Relaxed crystal structures

ThGa2 (I41/amd), relaxed in r2SCAN:
{"group": "I4_1/amd", "origin": 1, "cell": {"a": 4.263, "c": 14.64}, "sites": [["Th", "4a", 0, 0, 0], ["Ga", "8e", 0, 0, 0.4167]]}

YThGa4 (P6/mmm), relaxed in r2SCAN:
{"group": "P6/mmm", "cell": {"a": 4.206, "c": 8.408}, "sites": [["Th", "1a", 0, 0, 0], ["Y", "1b", 0, 0, 0.5], ["Ga", "4h", "1/3", "2/3", 0.2569]]}

ThZn2Al2 (I4/mmm), relaxed in r2SCAN:
{"group": "I4/mmm", "cell": {"a": 4.206, "c": 10.713}, "sites": [["Th", "2a", 0, 0, 0], ["Al", "4d", 0, 0.5, 0.25], ["Zn", "4e", 0, 0, 0.3874]]}

ThTe (Pm-3m), relaxed in PBEsol:
{"group": "Pm-3m", "cell": {"a": 3.8}, "sites": [["Th", "1a", 0, 0, 0], ["Te", "1b", 0.5, 0.5, 0.5]]}

ThBi (Pm-3m), relaxed in PBEsol:
{"group": "Pm-3m", "cell": {"a": 3.886}, "sites": [["Th", "1a", 0, 0, 0], ["Bi", "1b", 0.5, 0.5, 0.5]]}
